Relaxed structures: Cr(110) on TiO2(110) (rutile structure)

The metal film is strained to fit the substrate, and the learned potential PET-MAD placed it. DFT then relaxed the substrate's upper half and the film's two nearest planes, with the rest of the film rigid.

The substrate's slab alone (60 O and 30 Ti atoms), relaxed in r2SCAN+rVV10:
90
Lattice="-6.4818 2.9518 0 -6.4818 -11.8073 0 0 0 27.3704" pbc="T T F"
O -9.721 -8.846 5.5
O -9.721 -5.894 5.5
O -3.239 -5.894 5.5
O -3.239 -2.942 5.5
O -3.239 0.01 5.5
Ti -9.721 -10.316 6.58
O -7.681 -10.323 6.554
O -11.76 -7.372 6.556
Ti -9.721 -7.364 6.58
O -7.681 -7.371 6.554
O -5.279 -7.372 6.556
Ti -9.721 -4.412 6.58
O -7.681 -4.42 6.554
O -5.279 -4.42 6.556
Ti -3.239 -4.412 6.58
O -7.681 -1.468 6.554
O -5.279 -1.468 6.556
Ti -3.239 -1.46 6.58
O -1.199 -1.468 6.554
O -5.279 1.484 6.556
Ti -12.962 -8.854 6.844
Ti -6.48 -8.854 6.844
Ti -6.48 -5.902 6.844
Ti -6.48 -2.95 6.844
Ti -6.48 0.002 6.844
O -9.721 -8.854 8.021
O -9.721 -5.902 8.021
O -9.721 -2.95 8.021
O -3.239 -2.95 8.021
O -3.239 0.001 8.021
O -6.481 -11.806 8.69
O -6.481 -8.854 8.69
O -6.481 -5.902 8.69
O -6.481 -2.95 8.69
O -6.481 0.002 8.69
O -8.454 -10.331 9.963
Ti -6.482 -10.331 9.963
Ti -9.723 -8.855 9.963
O -10.991 -7.38 9.963
O -8.454 -7.38 9.963
Ti -6.482 -7.38 9.963
O -4.509 -7.38 9.963
Ti -9.723 -5.904 9.963
Ti -3.241 -5.904 9.963
O -8.454 -4.428 9.963
Ti -6.482 -4.428 9.963
O -4.509 -4.428 9.963
Ti -3.241 -2.952 9.963
O -8.454 -1.476 9.963
Ti -6.482 -1.476 9.963
O -4.509 -1.476 9.963
O -1.972 -1.476 9.963
Ti -3.241 0 9.963
Ti -6.482 1.476 9.963
O -4.509 1.476 9.963
O -6.482 -11.806 11.236
O -6.482 -8.854 11.236
O -6.482 -5.902 11.236
O -6.482 -2.95 11.236
O -6.482 0.001 11.236
O -9.722 -8.861 11.905
O -9.722 -5.909 11.905
O -9.722 -2.957 11.905
O -3.24 -2.957 11.905
O -3.24 -0.005 11.905
Ti -6.481 -11.803 13.083
Ti -6.481 -8.852 13.083
Ti -6.481 -5.9 13.083
Ti -6.481 -2.948 13.083
Ti -6.481 0.004 13.083
Ti -9.722 -10.313 13.347
Ti -9.722 -7.361 13.347
Ti -9.722 -4.409 13.347
Ti -3.24 -4.409 13.347
Ti -3.24 -1.457 13.347
O -7.682 -10.328 13.371
O -11.761 -7.376 13.37
O -7.682 -7.376 13.371
O -5.279 -7.376 13.37
O -7.682 -4.425 13.371
O -5.279 -4.425 13.37
O -7.682 -1.473 13.371
O -5.279 -1.473 13.37
O -1.2 -1.473 13.371
O -5.279 1.479 13.37
O -9.722 -8.849 14.428
O -9.722 -5.897 14.428
O -3.24 -5.897 14.428
O -3.24 -2.945 14.428
O -3.24 0.007 14.428

The strained film alone (64 Cr atoms), relaxed in r2SCAN+rVV10:
64
Lattice="-6.4818 2.9518 0 -6.4818 -11.8073 0 0 0 27.3704" pbc="T T F"
Cr -6.476 -10.093 16.601
Cr -8.906 -9.909 16.601
Cr -5.665 -7.695 16.601
Cr -8.096 -7.51 16.601
Cr -10.527 -7.326 16.601
Cr -4.855 -5.297 16.601
Cr -7.286 -5.112 16.601
Cr -9.717 -4.927 16.601
Cr -4.045 -2.898 16.601
Cr -6.476 -2.714 16.601
Cr -8.906 -2.529 16.601
Cr -0.804 -0.684 16.601
Cr -3.235 -0.5 16.601
Cr -5.665 -0.315 16.601
Cr -8.096 -0.131 16.601
Cr -4.855 2.083 16.601
Cr -7.286 -8.802 18.717
Cr -9.717 -8.617 18.717
Cr -12.147 -8.433 18.717
Cr -4.045 -6.588 18.717
Cr -6.476 -6.403 18.717
Cr -8.906 -6.219 18.717
Cr -11.337 -6.035 18.717
Cr -3.235 -4.19 18.717
Cr -5.666 -4.005 18.717
Cr -8.096 -3.821 18.717
Cr -2.425 -1.791 18.717
Cr -4.855 -1.607 18.717
Cr -7.286 -1.422 18.717
Cr -1.614 0.607 18.717
Cr -4.045 0.792 18.717
Cr -6.476 0.976 18.717
Cr -6.476 -10.093 20.836
Cr -8.906 -9.909 20.836
Cr -5.665 -7.695 20.836
Cr -8.096 -7.51 20.836
Cr -10.527 -7.326 20.836
Cr -4.855 -5.297 20.836
Cr -7.286 -5.112 20.836
Cr -9.717 -4.928 20.836
Cr -4.045 -2.898 20.836
Cr -6.476 -2.714 20.836
Cr -8.906 -2.529 20.836
Cr -0.804 -0.684 20.836
Cr -3.235 -0.5 20.836
Cr -5.665 -0.315 20.836
Cr -8.096 -0.131 20.836
Cr -4.855 2.083 20.836
Cr -7.286 -8.802 22.919
Cr -9.717 -8.617 22.919
Cr -12.147 -8.433 22.919
Cr -4.045 -6.588 22.919
Cr -6.476 -6.403 22.919
Cr -8.906 -6.219 22.919
Cr -11.337 -6.035 22.919
Cr -3.235 -4.19 22.919
Cr -5.665 -4.005 22.919
Cr -8.096 -3.821 22.919
Cr -2.425 -1.791 22.919
Cr -4.855 -1.607 22.919
Cr -7.286 -1.422 22.919
Cr -1.614 0.607 22.919
Cr -4.045 0.792 22.919
Cr -6.476 0.976 22.919
